Relaxed surfaces of PbO2 (P2/m)

Miller indices refer to the conventional cell with roughly a = 11.1 Å, b = 3.4 Å, c = 11.2 Å, beta = 90.5°. A slab's termination, or an adsorbate's site, needn't be the most stable one. Unless it was free, the lattice is the bulk crystal's, which may come from another functional.

A (11-3) slab (90 O and 45 Pb atoms), relaxed in r2SCAN with the first 52 atoms held:
135
Lattice="11.7451 0 0 -3.4152 14.7073 0 0 0 26.0524" pbc="T T F"
O 3.464 1.199 10.848
Pb 7.903 0.426 10.94
O 7.029 5.498 10.9
O -1.057 9.929 10.879
O 9.962 1.288 11.015
O 1.393 8.169 11.028
Pb 3.324 9.053 11.035
O 5.386 9.997 11.043
O 2.563 14.141 11.026
O 0.676 2.298 11.121
Pb 2.738 3.242 11.128
O 4.669 4.126 11.135
O 7.845 11.007 11.148
O 0.084 12.862 11.137
Pb -1.84 11.869 11.223
O 7.119 2.366 11.284
O -0.966 6.797 11.263
O 2.598 11.097 11.315
O 1.7 5.097 11.445
O -2.862 13.808 11.477
Pb 6.048 11.726 12.12
Pb 5.438 5.925 12.196
Pb 0.85 14.526 12.309
Pb -0.323 8.42 12.422
Pb 10.812 2.618 12.498
O 7.977 0.537 13.142
O 3.415 9.248 13.173
O 2.517 3.248 13.303
O -2.004 11.979 13.334
Pb 6.955 2.475 13.395
O 6.081 7.547 13.356
O 5.031 1.482 13.482
O 9.015 3.337 13.47
O 0.446 10.218 13.483
Pb 2.377 11.102 13.49
O 4.439 12.046 13.498
O 2.552 0.204 13.592
O -0.271 4.348 13.576
Pb 1.791 5.291 13.583
O 3.722 6.175 13.591
O 6.898 13.056 13.603
O 6.172 4.415 13.739
O -1.914 8.846 13.718
Pb -2.788 13.919 13.678
O 1.651 13.146 13.77
O 11.352 1.15 13.932
O 0.753 7.146 13.901
Pb 5.101 13.775 14.576
Pb 4.491 7.974 14.652
Pb 3.318 1.868 14.764
Pb -1.27 10.469 14.877
Pb 9.865 4.667 14.953
Pb 7.375 1.775 7.309
Pb 2.829 10.236 7.363
Pb 1.8 4.395 7.488
Pb -2.444 13.146 7.473
O 6.465 11.19 8.061
O 5.388 5.125 8.178
O -0.155 7.875 8.309
O 0.889 13.817 8.267
O 5.533 2.03 8.507
O 2.499 6.223 8.5
O 3.523 12.071 8.462
O 1.568 0.297 8.562
O 7.942 3.394 8.574
O 1.065 10.777 8.585
O 7.471 13.929 8.55
Pb 5.501 12.924 8.666
O 8.068 0.178 8.778
Pb 3.677 1.008 8.779
O 0.143 4.807 8.783
Pb 4.514 6.866 8.82
Pb -0.871 9.702 8.844
O 3.723 8.926 8.871
O 8.839 8.884 8.931
O 2.746 2.962 8.955
O 6.501 7.762 8.974
O -1.827 11.695 8.988
Pb 8.567 6.59 9.431
Pb 6.987 9.745 9.538
Pb 6.239 3.819 9.686
Pb 1.76 12.486 9.759
Pb 0.683 6.479 9.877
Pb 0.015 0.559 10.032
O 5.496 13.213 10.761
O 4.204 7.101 10.882
O 7.004 2.402 15.516
O 1.596 5.334 15.783
O 2.544 11.326 15.754
Pb 6.059 4.489 15.902
O 5.049 9.573 15.875
O -0.235 12.385 15.88
Pb 1.625 13.363 15.924
O -2.794 14.045 15.851
O 1.59 2.378 15.965
O 8.042 5.311 15.997
O 2.684 8.051 16.022
O 3.621 14.043 16.044
O 9.479 0.279 16.098
Pb -0.275 1.28 16.148
O 4.104 3.373 16.134
O 5.198 6.422 16.133
Pb 0.647 7.276 16.114
O -1.282 6.26 16.192
O -0.087 9.347 16.218
O 4.105 0.551 16.347
O 10.198 3.091 16.321
O 9.138 11.013 16.386
Pb 3.317 9.797 17.025
Pb 7.924 1.384 17.156
Pb -1.748 12.685 17.329
Pb 2.162 4.007 17.368
O 6.325 3.544 17.808
Pb 8.609 6.431 17.793
Pb 4.855 2.036 17.88
O 8.958 8.432 18.102
O -0.111 1.553 18.205
Pb 4.745 6.796 18.176
O 0.418 7.719 18.243
Pb -0.908 9.331 18.193
O 6.306 0.633 18.296
O 1.318 12.947 18.448
Pb 10.511 3.383 18.492
O 3.581 5.109 18.511
O 0.564 4.426 18.602
O 1.795 10.798 18.615
O 2.971 2.219 18.714
O 3.964 8.682 18.68
O 8.923 2.036 18.837
O 6.701 6.544 18.759
O -1.036 11.28 18.879
O -1.699 14.576 19.009
O 9.421 5.051 19.087
O 1.904 12.012 19.117
O 2.743 0.46 19.299
